Relaxed point defects in Ga4SiSb2Te (I-42m)

Each is one defect in a periodic cell, named by the atoms that it adds and removes. Nearby atoms may have rearranged, and its site needn't be the most stable one. Unless it was free, the lattice is the bulk crystal's, which may come from another functional.

One Te vacancy (Ga24Sb12Si6Te5, charge -2), relaxed in r2SCAN:
47
Lattice="3.0112 -9.0337 -6.0252 3.0112 9.0337 -6.0252 9.0337 -3.0112 6.0252" pbc="T T T"
Sb 8.895 -0.177 -8.862
Sb 6.217 -2.897 -8.835
Ga 4.142 1.927 -7.703
Ga 4.409 -4.374 -7.607
Te 6.051 -6.043 -6.078
Si 3.066 -3.078 -6.067
Si 8.773 -2.791 -6.016
Ga 6.95 -0.958 -5.952
Te 12.053 -0.04 -6.036
Ga 4.686 -1.692 -4.927
Ga 7.667 1.339 -4.907
Ga 4.5 -7.774 -4.551
Ga 10.384 -1.701 -4.552
Ga 13.858 -4.48 -4.537
Ga 7.724 -4.405 -4.541
Ga 4.333 4.411 -4.474
Sb 3.194 -0.11 -3.205
Sb 6.093 2.914 -3.183
Sb 3.082 -6.045 -3.062
Sb 12.121 -3.053 -3.056
Sb 9.106 -6.086 -3.048
Sb 5.995 -3.09 -3.03
Sb 9.065 0.013 -3.018
Ga 7.36 -7.423 -1.575
Ga 4.698 1.348 -1.559
Ga 7.129 4.812 -1.565
Ga 10.741 -4.707 -1.474
Ga 7.373 -1.394 -1.519
Ga 1.477 -1.335 -1.541
Ga 10.701 -10.741 -1.449
Ga 4.691 -4.71 -1.41
Ga 10.623 1.426 -1.438
Si 6.018 -0.015 -0.056
Si 6.078 -6.095 -0.015
Te 3.028 -3.016 0.013
Te 9.042 -3.048 -0.035
Si 0.082 -0.035 -0.022
Te 8.954 3.122 -0.026
Si 12 0.088 0.05
Ga 10.703 -7.393 1.422
Ga 10.729 -1.435 1.439
Ga 7.431 1.307 1.393
Ga 7.36 -4.702 1.462
Ga 4.624 -1.262 1.506
Sb 9.059 -6.025 3.003
Sb 5.993 -3.003 2.992
Sb 9.06 -0.079 2.973

One Te vacancy (Ga24Sb12Si6Te5, charge +1, atomic moments summing to 0.4 μB), relaxed in r2SCAN:
47
Lattice="3.0112 -9.0337 -6.0252 3.0112 9.0337 -6.0252 9.0337 -3.0112 6.0252" pbc="T T T"
Sb 6.02 -3.018 -9.051
Sb 9.012 -0.002 -9.037
Ga 7.758 -1.758 -7.565
Ga 4.255 1.776 -7.611
Ga 4.381 -4.393 -7.505
Te 6.018 -6.034 -6.037
Si 9.017 -3.018 -5.994
Te 12.039 -0.019 -6.044
Si 3.029 2.994 -5.989
Ga 4.359 -7.695 -4.581
Ga 7.662 -4.4 -4.562
Ga 13.708 -4.376 -4.588
Ga 10.394 -1.643 -4.589
Ga 4.393 4.374 -4.575
Ga 4.211 -1.838 -4.444
Ga 7.896 1.873 -4.366
Sb 3.024 -6.019 -3.038
Sb 9.035 -6.034 -3.022
Sb 6.041 -3.017 -3.012
Sb 12.047 -3.016 -3.04
Sb 3.024 0.005 -3.032
Sb 9.05 -0.02 -3.004
Sb 6.007 3.021 -2.998
Sb 9.024 6.027 -3.014
Ga 10.695 -10.696 -1.474
Ga 7.394 -7.403 -1.471
Ga 4.649 -4.662 -1.455
Ga 10.67 -4.646 -1.478
Ga 1.362 -1.361 -1.472
Ga 4.674 1.339 -1.452
Ga 10.717 1.351 -1.451
Ga 7.367 -1.342 -1.447
Ga 7.384 4.675 -1.443
Si 12.017 -6.053 -0.067
Si 6.06 -6.003 -0.041
Te 3.009 -3.009 -0.009
Te 9.03 -3.001 -0.015
Si 6.021 0.003 0.011
Te 9.036 2.999 -0.012
Ga 10.67 -7.377 1.446
Ga 7.38 -4.648 1.468
Ga 4.659 -1.355 1.466
Ga 10.671 -1.372 1.455
Ga 7.385 1.356 1.46
Sb 9.035 -6.021 3.002
Sb 9.034 -0.008 2.999
Si 9.037 -3.018 6.004

One Te vacancy (Ga24Sb12Si6Te5, charge -1, atomic moments summing to 0.5 μB), loosely relaxed in r2SCAN:
47
Lattice="3.0112 -9.0337 -6.0252 3.0112 9.0337 -6.0252 9.0337 -3.0112 6.0252" pbc="T T T"
Sb 6.154 -2.905 -8.825
Sb 8.878 -0.102 -8.831
Ga 4.158 1.934 -7.658
Ga 4.387 -4.387 -7.551
Ga 7.183 -1.163 -6.585
Si 3.068 -3.022 -6.073
Si 9.046 2.966 -6.054
Te 6.038 -6.062 -6.039
Si 8.906 -2.916 -6.018
Te 6.024 6.005 -6.033
Ga 4.723 -1.632 -4.931
Ga 7.643 1.367 -4.868
Ga 4.426 -7.742 -4.532
Ga 7.731 -4.417 -4.534
Ga 13.831 -4.426 -4.525
Ga 10.399 -1.693 -4.548
Ga 4.372 4.417 -4.464
Sb 3.185 -0.099 -3.193
Sb 3.042 -6.002 -3.059
Sb 6.035 -3.042 -3.06
Sb 6.088 2.9 -3.145
Sb 9.086 -6.087 -3.032
Sb 12.103 -3.026 -3.016
Sb 9.023 -0.016 -3.023
Sb 9.016 6.017 -3.015
Ga 7.374 -7.395 -1.523
Ga 4.69 -4.674 -1.465
Ga 10.714 -4.688 -1.472
Ga 7.343 -1.383 -1.469
Ga 1.455 -1.338 -1.543
Ga 4.674 1.344 -1.522
Ga 10.635 1.4 -1.468
Ga 7.249 4.712 -1.526
Ga 10.698 -10.722 -1.447
Te 9.043 -9.052 -0.012
Te 9.028 -3.037 -0.025
Si 0.069 -0.025 -0.028
Si 5.971 -0.015 0.003
Te 8.995 3.071 0.01
Si 11.997 0.089 0.082
Ga 10.703 -7.346 1.42
Ga 7.409 1.301 1.43
Ga 7.348 -4.697 1.468
Ga 10.717 -1.433 1.458
Ga 4.578 -1.331 1.535
Sb 9.045 -6.018 2.997
Sb 9.062 -0.065 2.987

One Te vacancy (Ga24Sb12Si6Te5, charge -3, atomic moments summing to 0.5 μB), loosely relaxed in r2SCAN:
47
Lattice="3.0112 -9.0337 -6.0252 3.0112 9.0337 -6.0252 9.0337 -3.0112 6.0252" pbc="T T T"
Sb 8.935 -0.223 -8.872
Sb 6.295 -2.9 -8.8
Ga 4.449 -4.347 -7.594
Ga 4.5 1.543 -7.423
Si 8.973 -3.031 -6.173
Te 6.026 -6.086 -6.079
Si 3.071 -3.056 -6.073
Si 3.072 2.997 -6.063
Si 3.061 8.982 -5.989
Ga 5.813 0.189 -5.853
Ga 4.539 -1.61 -4.789
Ga 7.628 1.477 -4.802
Ga 7.701 -4.403 -4.633
Ga 10.356 -1.751 -4.635
Ga 4.479 -7.789 -4.497
Ga 13.827 -4.466 -4.455
Ga 4.306 4.395 -4.508
Sb 9.083 -6.065 -3.075
Sb 6.014 -3.053 -3.09
Sb 12.099 -3.003 -3.052
Sb 3.069 -0.095 -3.089
Sb 9.065 -0.007 -3.097
Sb 6.077 2.945 -3.147
Sb 3.039 -6.082 -3.045
Ga 7.36 -7.445 -1.585
Ga 7.362 4.64 -1.576
Ga 4.719 -4.725 -1.498
Ga 10.771 -4.711 -1.535
Ga 1.403 -1.385 -1.461
Ga 7.407 -1.395 -1.549
Ga 4.705 1.33 -1.538
Ga 10.708 1.298 -1.483
Ga 10.733 -10.741 -1.448
Te 9.084 -3.048 -0.06
Si 6.049 -0.043 -0.064
Te 9.055 -9.07 -0.039
Si 6.075 -6.087 -0.036
Te 3.059 -3.042 0
Te 9.067 3.012 -0.039
Ga 10.764 -7.427 1.405
Ga 7.424 -4.723 1.414
Ga 10.754 -1.385 1.431
Ga 7.427 1.314 1.388
Ga 4.651 -1.282 1.491
Sb 6.069 -3.027 2.95
Sb 9.087 -6.074 2.984
Sb 9.074 -0.042 2.978

One Sb vacancy (Ga24Sb11Si6Te6, charge +3), relaxed in r2SCAN:
47
Lattice="3.0112 -9.0337 -6.0252 3.0112 9.0337 -6.0252 9.0337 -3.0112 6.0252" pbc="T T T"
Sb 6.044 -3.021 -9.037
Sb 9.034 0.015 -8.981
Ga 4.382 -4.404 -7.533
Ga 7.665 -1.674 -7.477
Ga 4.094 1.378 -7.188
Te 6.044 -6.01 -6.053
Si 3.092 -2.984 -6.095
Si 9.042 -3.003 -6.03
Te 6.031 -0.021 -5.994
Si 9.066 2.94 -5.961
Si 2.99 3.082 -5.981
Te 5.993 6.052 -5.995
Ga 4.649 -7.968 -4.885
Ga 7.706 -4.37 -4.562
Ga 13.727 -4.428 -4.571
Ga 10.36 -1.633 -4.557
Ga 4.326 -1.656 -4.522
Ga 7.652 1.648 -4.511
Ga 4.399 4.357 -4.515
Sb 12.065 -3.012 -3.091
Sb 9.064 -6.021 -3.047
Sb 6.022 -3.014 -3.048
Sb 3.016 0.023 -3.02
Sb 9.007 -0.02 -3.007
Sb 6.039 3.02 -2.993
Sb 12.03 2.992 -2.958
Sb 9.018 6.029 -3.003
Ga 10.696 -10.66 -1.523
Ga 7.403 -7.315 -1.499
Ga 10.687 -4.649 -1.489
Ga 1.383 -1.338 -1.499
Ga 4.695 1.343 -1.477
Ga 10.627 1.326 -1.451
Ga 7.374 -1.372 -1.43
Ga 7.386 4.669 -1.442
Ga 4.936 -4.386 -1.137
Si 11.97 5.987 -0.063
Te 9.003 -9.039 -0.048
Te 9.04 -3.028 -0.009
Si 6.018 -0.004 -0.002
Te 9.036 3.013 -0.01
Ga 10.404 -7.094 1.138
Ga 7.387 1.351 1.432
Ga 7.384 -4.639 1.484
Ga 10.673 -1.375 1.457
Ga 4.677 -1.331 1.485
Sb 9.037 0.011 2.975

One Sb vacancy (Ga24Sb11Si6Te6, charge -3), loosely relaxed in r2SCAN:
47
Lattice="3.0112 -9.0337 -6.0252 3.0112 9.0337 -6.0252 9.0337 -3.0112 6.0252" pbc="T T T"
Ga 6.279 1.734 -10.018
Sb 6.044 -3.002 -9.083
Ga 4.859 1.767 -7.757
Ga 4.465 -4.363 -7.462
Ga 7.746 -1.63 -7.523
Si 3.225 2.948 -6.203
Te 6.014 -6.027 -5.977
Si 9.066 -3.039 -6.05
Te 6.078 -0.043 -5.994
Te 12.005 0.034 -6.021
Si 3.108 -3.087 -5.924
Si 14.923 -2.906 -5.92
Ga 7.685 -4.378 -4.588
Ga 13.6 -4.398 -4.576
Ga 10.441 -1.7 -4.589
Ga 7.735 1.663 -4.608
Ga 4.383 4.394 -4.634
Ga 4.466 -1.681 -4.511
Ga 2.477 -4.736 -4.149
Sb 5.725 -8.792 -3.091
Sb 6.036 3.019 -3.064
Sb 9.054 -6.048 -2.998
Sb 3.042 -0.006 -2.981
Sb 9.06 -0.026 -3.034
Sb 6.011 -3.127 -2.946
Sb 12.068 -3.014 -2.928
Ga 4.142 -4.901 -1.785
Ga 10.599 -10.665 -1.458
Ga 7.3 -7.395 -1.475
Ga 7.35 -1.374 -1.476
Ga 10.815 1.317 -1.547
Ga 7.407 4.657 -1.503
Ga 10.736 -4.751 -1.378
Ga 1.266 -1.261 -1.382
Ga 4.668 1.427 -1.434
Si 5.885 -5.933 -0.164
Te 9.048 2.929 -0.066
Te 9.068 -3.002 -0.002
Te 2.981 -2.925 -0.023
Si 6.01 0.015 0.008
Ga 7.364 -4.722 1.382
Ga 10.839 -1.344 1.393
Ga 4.494 -1.216 1.465
Ga 7.412 1.32 1.483
Sb 9.238 -6.099 2.946
Sb 5.986 -2.964 2.937
Sb 9.114 -0.023 3.008

One Sb vacancy (Ga24Sb11Si6Te6, charge +1), relaxed in r2SCAN:
47
Lattice="3.0112 -9.0337 -6.0252 3.0112 9.0337 -6.0252 9.0337 -3.0112 6.0252" pbc="T T T"
Sb 6.058 -2.984 -9.087
Ga 4.42 -4.337 -7.547
Ga 7.703 -1.598 -7.545
Ga 4.095 1.387 -7.232
Te 5.991 -5.991 -6.056
Si 9.037 -2.974 -6.069
Si 3.027 -3.119 -6.025
Te 6.015 -0.029 -5.997
Si 9.104 2.921 -5.949
Ga 3.947 -7.221 -4.575
Ga 7.69 -4.38 -4.63
Ga 13.737 -4.363 -4.618
Ga 4.291 -1.698 -4.555
Ga 10.39 -1.641 -4.587
Ga 7.654 1.643 -4.507
Ga 4.406 4.37 -4.547
Sb 5.794 -8.814 -3.093
Sb 9.028 -6.041 -3.062
Sb 12.021 -3.08 -3.06
Sb 6.03 -3.021 -3.063
Sb 3.013 0.004 -3.017
Sb 9.041 -0.018 -3.003
Sb 6.022 3.024 -2.993
Ga 10.637 -10.702 -1.522
Ga 7.367 -7.397 -1.518
Ga 1.333 -1.333 -1.481
Ga 4.659 1.361 -1.457
Ga 10.7 1.39 -1.494
Ga 7.395 4.701 -1.482
Ga 10.672 -4.76 -1.442
Ga 7.375 -1.365 -1.437
Ga 4.959 -4.408 -1.146
Si 12.021 -11.968 -0.025
Te 9.032 -9.061 -0.03
Te 3.001 -2.971 0.007
Te 9.047 -3.044 -0.018
Si 6.013 0.009 -0.001
Si 12.018 0.068 0.028
Te 9.051 3.038 -0.048
Ga 7.413 1.359 1.426
Ga 11.102 -7.87 1.477
Ga 7.495 -4.733 1.507
Ga 10.675 -1.373 1.468
Ga 4.573 -1.235 1.486
Sb 6 -3.005 2.94
Sb 9.269 -6.201 2.985
Sb 9.04 0.013 2.997

One Sb vacancy (Ga24Sb11Si6Te6, charge -1), relaxed in r2SCAN:
47
Lattice="3.0112 -9.0337 -6.0252 3.0112 9.0337 -6.0252 9.0337 -3.0112 6.0252" pbc="T T T"
Sb 6.084 -2.899 -9.009
Ga 4.433 -4.32 -7.547
Ga 7.743 -1.509 -7.441
Ga 4.89 2.131 -7.419
Te 6.033 -5.983 -6.079
Si 3.051 -3.059 -6.045
Si 9.054 -2.95 -5.981
Si 8.998 2.913 -6.032
Si 3.083 3.054 -6.021
Te 5.957 6.008 -6.028
Te 6.042 -0.003 -5.929
Ga 3.901 -7.161 -4.656
Ga 7.632 -4.326 -4.55
Ga 13.725 -4.275 -4.543
Ga 4.385 -1.768 -4.515
Ga 10.47 -1.65 -4.495
Ga 7.727 1.57 -4.477
Ga 4.339 4.431 -4.496
Sb 5.794 -8.777 -3.115
Sb 9.121 -5.962 -3.054
Sb 3.012 -0.061 -3.028
Sb 6.034 3.02 -3.007
Sb 5.794 -3.327 -2.9
Sb 12.302 -2.753 -2.912
Sb 8.987 -0.111 -2.906
Ga 10.646 -10.712 -1.567
Ga 7.398 -7.341 -1.531
Ga 10.827 -4.586 -1.482
Ga 1.308 -1.4 -1.485
Ga 4.661 1.336 -1.491
Ga 4.144 -5.223 -1.4
Ga 7.235 -1.526 -1.433
Ga 10.697 1.342 -1.441
Ga 7.359 4.689 -1.432
Si 12.012 -11.988 -0.055
Te 9.019 -9.065 -0.082
Te 9.038 -3.055 -0.005
Si 5.986 -0.02 0.001
Te 9.06 3.054 0.004
Ga 11.088 -7.849 1.38
Ga 7.379 -4.747 1.427
Ga 10.757 -1.395 1.42
Ga 7.409 1.348 1.423
Ga 4.512 -1.266 1.455
Sb 9.17 -6.221 2.93
Sb 5.954 -3.015 2.937
Sb 9.09 0.001 2.96

One Sb vacancy (Ga24Sb11Si6Te6, charge +2, atomic moments summing to 0.4 μB), loosely relaxed in r2SCAN:
47
Lattice="3.0112 -9.0337 -6.0252 3.0112 9.0337 -6.0252 9.0337 -3.0112 6.0252" pbc="T T T"
Sb 6.037 -3.009 -9.041
Sb 9.006 0.037 -9.003
Ga 4.386 -4.399 -7.527
Ga 7.683 -1.671 -7.482
Ga 4.222 1.485 -7.326
Si 3.061 -3.023 -6.078
Te 6.016 -6.029 -6.036
Si 9.04 -3.014 -6.027
Te 6.038 -0.019 -6.009
Si 9.054 2.949 -5.974
Si 3.022 3.07 -6.015
Te 5.993 6.054 -6.001
Ga 4.447 -7.773 -4.691
Ga 7.688 -4.38 -4.572
Ga 13.719 -4.405 -4.585
Ga 4.325 -1.66 -4.558
Ga 10.376 -1.641 -4.571
Ga 7.654 1.645 -4.515
Ga 4.387 4.365 -4.524
Sb 6.014 -3.011 -3.056
Sb 12.061 -3.018 -3.08
Sb 9.055 -6.025 -3.044
Sb 3.019 0.013 -3.027
Sb 9.019 -0.022 -3.011
Sb 6.026 3.018 -2.995
Sb 12.062 2.977 -2.971
Sb 9.015 6.019 -3.022
Ga 10.685 -10.679 -1.517
Ga 7.388 -7.326 -1.5
Ga 10.689 -4.665 -1.475
Ga 1.369 -1.324 -1.489
Ga 4.681 1.343 -1.468
Ga 10.65 1.337 -1.458
Ga 7.37 -1.368 -1.44
Ga 7.384 4.664 -1.449
Ga 4.897 -4.41 -1.178
Te 9.009 -9.033 -0.047
Te 9.04 -3.031 -0.013
Si 6.016 -0.006 -0.001
Te 9.033 3.005 -0.008
Si 11.991 6.017 -0.044
Ga 10.544 -7.265 1.284
Ga 10.704 -1.376 1.434
Ga 7.387 1.338 1.447
Ga 7.396 -4.662 1.48
Ga 4.661 -1.32 1.484
Sb 9.053 -0.008 2.976

One Sb vacancy (Ga24Sb11Si6Te6, charge -2, atomic moments summing to 0.5 μB), loosely relaxed in r2SCAN:
47
Lattice="3.0112 -9.0337 -6.0252 3.0112 9.0337 -6.0252 9.0337 -3.0112 6.0252" pbc="T T T"
Si 5.923 0.207 -11.85
Ga 6.127 1.935 -9.821
Sb 6.065 -2.976 -9.098
Ga 4.73 1.654 -7.676
Ga 4.492 -4.36 -7.503
Ga 7.769 -1.605 -7.542
Si 3.201 2.953 -6.167
Si 9.087 -3.008 -6.07
Te 6.036 -6.021 -6.02
Si 3.072 -3.065 -6.036
Te 6.061 -0.086 -5.975
Si 9.056 2.965 -6.037
Ga 7.697 -4.385 -4.655
Ga 13.627 -4.374 -4.584
Ga 10.432 -1.686 -4.577
Ga 7.727 1.595 -4.557
Ga 4.394 4.391 -4.624
Ga 4.379 -1.711 -4.522
Sb 5.721 -8.75 -3.104
Sb 6.067 3.026 -3.072
Sb 9.045 -6.052 -3.049
Sb 6.008 -3.139 -3.017
Sb 12.036 -3.033 -2.964
Sb 9.061 -0.056 -2.991
Sb 3.03 -0.009 -2.976
Ga 4.505 -4.927 -1.589
Ga 10.668 -10.682 -1.477
Ga 7.352 -7.419 -1.512
Ga 7.334 -1.415 -1.458
Ga 10.808 1.329 -1.522
Ga 4.685 1.442 -1.469
Ga 7.424 4.665 -1.5
Ga 10.693 -4.737 -1.446
Ga 1.285 -1.223 -1.311
Te 9.066 2.948 -0.058
Te 9.016 -9.022 -0.024
Te 3.007 -2.97 -0.029
Te 9.051 -3.031 0.003
Si 5.994 0.008 -0.018
Ga 10.823 -1.353 1.402
Ga 7.417 1.308 1.449
Ga 11.092 -7.757 1.459
Ga 7.408 -4.704 1.47
Ga 4.504 -1.209 1.48
Sb 6.002 -2.953 2.949
Sb 9.225 -6.056 3
Sb 9.118 -0.01 2.988

One Sb vacancy (Ga24Sb11Si6Te6, charge -4, atomic moments summing to 0.5 μB), loosely relaxed in r2SCAN:
47
Lattice="3.0112 -9.0337 -6.0252 3.0112 9.0337 -6.0252 9.0337 -3.0112 6.0252" pbc="T T T"
Si 6.004 0.193 -11.855
Sb 6.046 -2.988 -9.059
Ga 4.833 1.896 -7.794
Ga 4.443 -4.357 -7.454
Ga 7.75 -1.609 -7.506
Si 3.184 2.968 -6.171
Te 6.039 -6.028 -6.006
Si 9.07 -3.018 -6.041
Te 6.05 -0.029 -6.017
Si 3.044 -3.095 -5.936
Ga 7.683 -4.366 -4.592
Ga 13.651 -4.328 -4.554
Ga 10.445 -1.688 -4.569
Ga 7.736 1.642 -4.627
Ga 4.382 4.416 -4.63
Ga 4.453 -1.719 -4.527
Ga 2.148 -4.755 -4.266
Ga 3.443 -7.101 -3.889
Sb 5.797 -8.853 -3.115
Sb 6.045 3.02 -3.073
Sb 9.048 -6.049 -3.01
Sb 3.04 -0.024 -2.993
Sb 9.051 -0.024 -3.017
Sb 5.974 -3.182 -2.943
Sb 12.081 -2.968 -2.917
Ga 4.144 -5.148 -1.906
Ga 7.312 -7.425 -1.479
Ga 7.331 -1.412 -1.494
Ga 10.79 1.349 -1.518
Ga 4.682 1.411 -1.455
Ga 7.403 4.668 -1.5
Ga 10.664 -10.696 -1.421
Ga 10.751 -4.732 -1.428
Ga 1.28 -1.243 -1.324
Si 5.909 -5.963 -0.168
Te 3.008 -2.977 -0.065
Te 9.027 -9.009 0.003
Te 9.054 -3.026 -0.011
Si 6.012 -0.013 0
Te 9.045 2.971 -0.037
Ga 7.349 -4.759 1.4
Ga 10.815 -1.35 1.398
Ga 4.528 -1.289 1.469
Ga 7.402 1.316 1.472
Sb 9.18 -6.031 2.978
Sb 6.029 -2.985 2.961
Sb 9.106 -0.022 3.009

One Si vacancy (Ga24Sb12Si5Te6, charge -4), relaxed in r2SCAN:
47
Lattice="3.0112 -9.0337 -6.0252 3.0112 9.0337 -6.0252 9.0337 -3.0112 6.0252" pbc="T T T"
Sb 5.985 -2.92 -9.113
Ga 7.727 -1.676 -7.551
Ga 4.397 -4.356 -7.543
Ga 4.342 1.707 -7.542
Te 6.018 0.001 -6.05
Te 6.001 -6.042 -6.04
Si 9.068 -3.007 -6.037
Si 3.016 3.046 -6.032
Ga 3.959 -8.082 -5.014
Ga 14.066 -3.993 -4.932
Ga 7.676 -4.391 -4.614
Ga 10.428 -1.651 -4.55
Ga 4.326 -1.633 -4.555
Ga 7.67 1.654 -4.57
Ga 4.371 4.416 -4.549
Sb 5.932 -8.968 -3.113
Sb 3.061 -6.108 -3.116
Sb 12.118 -3.044 -3.076
Sb 9.03 -6.049 -3.019
Sb 6.009 -3.032 -3.028
Sb 2.928 -0.044 -2.965
Sb 9.035 -0.002 -3.006
Sb 6.022 3.018 -3.006
Ga 7.346 -7.439 -1.463
Ga 4.609 -4.708 -1.47
Ga 10.721 -4.65 -1.496
Ga 7.357 -1.361 -1.451
Ga 4.636 1.344 -1.478
Ga 10.694 1.418 -1.469
Ga 7.441 4.663 -1.467
Ga 1.024 -1.002 -1.052
Ga 11.064 -11.043 -1.027
Te 9.041 -9.039 -0.001
Si 6.027 -6.021 -0.012
Si 12.039 -6.045 -0.009
Te 3.014 -3 -0.004
Te 9.029 -3.005 0.004
Si 5.991 -0.014 0.02
Te 9.057 3.035 0.037
Ga 10.651 -7.375 1.518
Ga 7.344 -4.684 1.513
Ga 4.657 -1.394 1.534
Ga 10.71 -1.304 1.507
Ga 7.42 1.312 1.462
Sb 9.084 -5.909 3.077
Sb 6.131 -2.954 3.098
Sb 8.984 -0.073 3.09

One Si vacancy (Ga24Sb12Si5Te6, charge +2), relaxed in r2SCAN:
47
Lattice="3.0112 -9.0337 -6.0252 3.0112 9.0337 -6.0252 9.0337 -3.0112 6.0252" pbc="T T T"
Sb 6.088 -3.071 -9.118
Sb 9.08 -0.054 -8.993
Sb 5.93 3.103 -8.978
Ga 4.366 -4.269 -7.487
Ga 7.613 -1.688 -7.464
Ga 4.337 1.55 -7.505
Te 6.073 -5.945 -6.073
Si 9.043 -3.02 -6.06
Si 3.022 -2.93 -6.03
Te 5.979 -0.035 -5.993
Te 12.005 0.083 -5.968
Si 3.017 2.924 -6.027
Si 9.01 3.013 -5.996
Te 5.96 6.011 -5.976
Ga 14.09 -4.431 -4.957
Ga 10.442 -1.749 -4.575
Ga 7.716 1.553 -4.573
Ga 4.422 4.233 -4.555
Ga 7.678 -4.288 -4.532
Ga 4.25 -1.635 -4.413
Ga 4.762 -7.23 -4.191
Sb 12.294 -3.089 -3.268
Sb 8.943 5.936 -3.061
Sb 9.055 -5.969 -3.041
Sb 5.992 -2.994 -2.975
Sb 9.061 -0.118 -3.035
Sb 6.043 2.875 -3.022
Sb 11.986 2.971 -2.954
Sb 2.759 -0.068 -2.761
Ga 10.259 -10.268 -1.851
Ga 10.809 -4.63 -1.587
Ga 7.39 -7.294 -1.478
Ga 10.664 1.236 -1.473
Ga 4.637 1.267 -1.464
Ga 7.325 4.568 -1.451
Ga 4.654 -4.624 -1.413
Ga 7.401 -1.387 -1.434
Ga 0.951 -1.42 -1.07
Te 9.087 2.992 -0.086
Te 9.082 -3.037 -0.037
Si 6.054 -0.004 -0.005
Ga 7.433 -4.684 1.435
Ga 4.66 -1.361 1.4
Ga 7.377 1.429 1.416
Ga 10.704 -7.262 1.465
Ga 10.706 -1.439 1.495
Sb 9.096 0.099 2.959

One Si vacancy (Ga24Sb12Si5Te6, charge -2), relaxed in r2SCAN:
47
Lattice="3.0112 -9.0337 -6.0252 3.0112 9.0337 -6.0252 9.0337 -3.0112 6.0252" pbc="T T T"
Sb 6.081 -3.101 -9.074
Ga 4.381 -4.386 -7.495
Ga 7.705 -1.674 -7.532
Ga 4.425 1.633 -7.544
Te 6.091 -6.024 -6.072
Si 9.074 -3.033 -6.075
Si 3.056 2.981 -6.089
Si 3.039 -3.023 -6.015
Te 6.029 -0.047 -6.048
Ga 14.912 -2.832 -5.945
Ga 4.489 -7.668 -4.587
Ga 13.74 -4.506 -4.626
Ga 7.691 -4.352 -4.593
Ga 10.457 -1.699 -4.613
Ga 7.73 1.587 -4.603
Ga 4.473 4.315 -4.646
Ga 4.287 -1.61 -4.482
Sb 6.1 -9.082 -3.061
Sb 9.057 -6.036 -3.059
Sb 12.108 -3.071 -3.06
Sb 9.101 -0.056 -3.051
Sb 6.063 2.936 -3.059
Sb 3.075 -6.014 -3.043
Sb 6.015 -3.029 -3.027
Sb 2.783 -0.134 -2.872
Ga 4.645 1.235 -1.597
Ga 10.811 1.359 -1.588
Ga 7.412 -7.415 -1.497
Ga 10.717 -4.692 -1.475
Ga 7.417 -1.392 -1.485
Ga 7.401 4.629 -1.517
Ga 4.673 -4.665 -1.405
Te 2.981 -3.027 -0.083
Si 6.02 -0.04 -0.056
Te 9.034 2.953 -0.081
Te 9.094 -9.044 -0.04
Si 6.072 -6.074 -0.027
Te 9.054 -3.045 -0.022
Ga 4.655 -1.47 1.351
Ga 10.811 -1.411 1.445
Ga 7.375 1.336 1.386
Ga 10.667 -7.318 1.524
Ga 7.468 -4.815 1.495
Sb 6.023 -3.078 2.903
Sb 9.08 0.02 2.905
Sb 9.212 -5.833 3.178
Ga 7.683 -1.656 4.369

One Si vacancy (Ga24Sb12Si5Te6, charge -3, atomic moments summing to 0.6 μB), loosely relaxed in r2SCAN:
47
Lattice="3.0112 -9.0337 -6.0252 3.0112 9.0337 -6.0252 9.0337 -3.0112 6.0252" pbc="T T T"
Sb 5.979 -2.917 -9.107
Ga 4.408 -4.351 -7.518
Ga 7.712 -1.672 -7.536
Ga 4.343 1.689 -7.535
Te 6.007 -6.032 -6.025
Si 3.012 -3.022 -6.023
Si 9.067 -3.006 -6.037
Te 6.012 0.001 -6.039
Si 3.013 3.045 -6.031
Si 9.035 3.006 -6.019
Ga 3.984 -8.093 -5.026
Ga 14.058 -4.013 -4.937
Ga 7.68 -4.384 -4.606
Ga 10.429 -1.652 -4.551
Ga 7.661 1.649 -4.561
Ga 4.362 4.424 -4.554
Ga 4.339 -1.645 -4.538
Sb 5.929 -8.96 -3.084
Sb 3.06 -6.121 -3.102
Sb 12.121 -3.047 -3.076
Sb 9.033 -6.039 -3.01
Sb 6.018 -3.033 -3.011
Sb 2.952 -0.013 -2.956
Sb 9.032 -0.008 -3.004
Sb 6.014 3.024 -3.012
Ga 7.359 -7.429 -1.46
Ga 4.609 -4.705 -1.476
Ga 10.723 -4.653 -1.489
Ga 4.649 1.367 -1.453
Ga 10.666 1.403 -1.452
Ga 7.426 4.648 -1.457
Ga 7.364 -1.364 -1.44
Ga 1.02 -0.989 -1.188
Te 9.08 -9.066 0.012
Te 2.971 -2.953 -0.009
Te 9.033 -3.009 0.013
Si 6.002 -0.01 0.025
Te 9.05 3.031 0.044
Ga 10.681 -7.382 1.509
Ga 7.341 -4.682 1.508
Ga 4.644 -1.36 1.533
Ga 10.711 -1.306 1.5
Ga 7.408 1.317 1.479
Sb 9.055 -5.939 3.083
Sb 6.095 -2.976 3.084
Sb 9.012 -0.059 3.092
Ga 8.063 -2.033 4.856
